Relaxed surfaces of RuPdO4 (Cmmm)

Miller indices refer to the conventional cell with roughly a = 6.4 Å, b = 6.4 Å, c = 3.1 Å. A slab's termination, or an adsorbate's site, needn't be the most stable one. Unless it was free, the lattice is the bulk crystal's, which may come from another functional.

A (010) slab with OH added as an adsorbate (1 H, 25 O, 6 Pd and 6 Ru atoms), relaxed in RPBE with the first 22 atoms held:
38
Lattice="6.3783 0 0 0 6.4715 0 0 0 23.3929" pbc="T T F"
O 1.595 0 5.944
O 4.784 0 5.944
O 0 1.949 6.943
O 3.189 1.949 6.943
O 0 4.523 6.943
O 3.189 4.523 6.943
Ru 0 0 7.073
Ru 3.189 0 7.073
Pd 1.595 3.236 7.076
Pd 4.784 3.236 7.076
O 1.595 0 8.336
O 4.784 0 8.336
O 1.595 3.236 9.264
O 4.784 3.236 9.264
Pd 1.595 0 10.446
Pd 4.784 0 10.446
O 0 1.323 10.446
O 3.189 1.323 10.446
Ru 0 3.236 10.446
Ru 3.189 3.236 10.446
O 0 5.148 10.446
O 3.189 5.148 10.446
O 1.595 3.208 11.605
O 4.784 3.231 11.701
O 4.784 0.011 12.523
O 1.595 6.467 12.52
Ru 0.003 0.047 13.775
Ru 3.186 0.046 13.777
O 0.022 1.949 13.818
O 3.167 1.95 13.819
Pd 1.595 3.263 13.797
Pd 4.784 3.28 13.801
O 0.021 4.566 13.788
O 3.17 4.564 13.786
O 1.597 6.45 14.919
O 4.783 6.415 14.918
O 4.786 3.261 15.771
H 4.783 4.203 16.035

A (010) slab with OH added as an adsorbate (1 H, 25 O, 6 Pd and 6 Ru atoms), relaxed in RPBE with the first 22 atoms held:
38
Lattice="6.3783 0 0 0 6.4715 0 0 0 23.3929" pbc="T T F"
O 1.595 0 5.944
O 4.784 0 5.944
O 0 1.949 6.943
O 3.189 1.949 6.943
O 0 4.523 6.943
O 3.189 4.523 6.943
Ru 0 0 7.073
Ru 3.189 0 7.073
Pd 1.595 3.236 7.076
Pd 4.784 3.236 7.076
O 1.595 0 8.336
O 4.784 0 8.336
O 1.595 3.236 9.264
O 4.784 3.236 9.264
Pd 1.595 0 10.446
Pd 4.784 0 10.446
O 0 1.323 10.446
O 3.189 1.323 10.446
Ru 0 3.236 10.446
Ru 3.189 3.236 10.446
O 0 5.148 10.446
O 3.189 5.148 10.446
O 1.594 3.213 11.633
O 4.783 3.229 11.639
O 1.592 0.009 12.575
O 4.783 0.032 12.558
Ru 3.232 0.05 13.779
Ru 6.327 0.05 13.781
Pd 1.589 3.281 13.819
Pd 4.778 3.276 13.841
O 0.007 1.96 13.979
O 3.172 1.959 13.978
O 0.007 4.578 13.982
O 3.172 4.578 13.982
O 4.778 6.453 14.943
O 1.588 6.41 15.143
O 1.582 0.838 16.291
H 1.631 0.176 17.008

A (010) slab (24 O, 6 Pd and 6 Ru atoms), relaxed in RPBE with the first 22 atoms held:
36
Lattice="6.3783 0 0 0 6.4715 0 0 0 23.3929" pbc="T T F"
O 1.595 0 5.944
O 4.784 0 5.944
O 0 1.949 6.943
O 3.189 1.949 6.943
O 0 4.523 6.943
O 3.189 4.523 6.943
Ru 0 0 7.073
Ru 3.189 0 7.073
Pd 1.595 3.236 7.076
Pd 4.784 3.236 7.076
O 1.595 0 8.336
O 4.784 0 8.336
O 1.595 3.236 9.264
O 4.784 3.236 9.264
Pd 1.595 0 10.446
Pd 4.784 0 10.446
O 0 1.323 10.446
O 3.189 1.323 10.446
Ru 0 3.236 10.446
Ru 3.189 3.236 10.446
O 0 5.148 10.446
O 3.189 5.148 10.446
O 1.595 3.219 11.628
O 4.784 3.219 11.628
O 4.785 0 12.565
O 1.594 6.47 12.565
Ru 0.001 0.043 13.828
Ru 3.189 0.043 13.828
Pd 1.594 3.273 13.825
Pd 4.784 3.273 13.826
O 0 1.975 13.939
O 3.189 1.976 13.935
O 0 4.551 13.968
O 3.189 4.551 13.963
O 1.597 0.002 14.959
O 4.782 0.001 14.956
